Relaxed surfaces of LaRu2As2 (I4/mmm)

Miller indices refer to the conventional cell with roughly a = 4.2 Å, c = 10.6 Å. A slab's termination, or an adsorbate's site, needn't be the most stable one. Unless it was free, the lattice is the bulk crystal's, which may come from another functional.

A (001) slab (12 As, 6 La and 12 Ru atoms), relaxed in r2SCAN:
30
Lattice="4.1756 0 0 0 8.3512 0 0 0 32.0545" pbc="T T F"
La 0 8.348 8.341
As 2.088 6.224 9.223
As 2.088 2.119 9.255
Ru 0 6.255 10.527
Ru 2.088 8.342 10.546
Ru 0 2.084 10.562
Ru 2.088 4.176 10.565
As 0 4.181 11.747
As 0 8.33 11.78
La 2.088 2.074 13.296
La 2.088 6.276 13.318
As 0 0.021 14.822
As 0 4.159 14.773
Ru 2.088 4.165 15.999
Ru 0 6.256 15.999
Ru 2.088 0.007 16.055
Ru 0 2.099 16.056
As 2.088 6.243 17.233
As 2.088 2.105 17.282
La 0 8.338 18.736
La 0 4.189 18.758
As 2.088 2.083 20.308
As 2.088 6.285 20.275
Ru 2.088 0.009 21.528
Ru 0 2.088 21.489
Ru 2.088 4.18 21.492
Ru 0 6.273 21.508
As 0 0.04 22.832
As 0 4.145 22.799
La 2.088 6.267 23.713

A (001) slab (6 As, 3 La and 6 Ru atoms), relaxed in r2SCAN with the first 5 atoms held:
15
Lattice="4.1756 0 0 0 4.1756 0 0 0 30.5447" pbc="T T F"
As 2.088 2.088 13.291
Ru 2.088 0 14.517
Ru 0 2.088 14.517
As 0 0 15.743
La 2.088 2.088 17.253
As 0 0 7.899
Ru 2.088 0 9.126
Ru 0 2.088 9.126
As 2.088 2.088 10.286
La 0 0 11.761
As 0 0 18.676
Ru 2.088 0 19.964
Ru 0 2.088 19.964
As 2.088 2.088 21.277
La 0 0 22.242
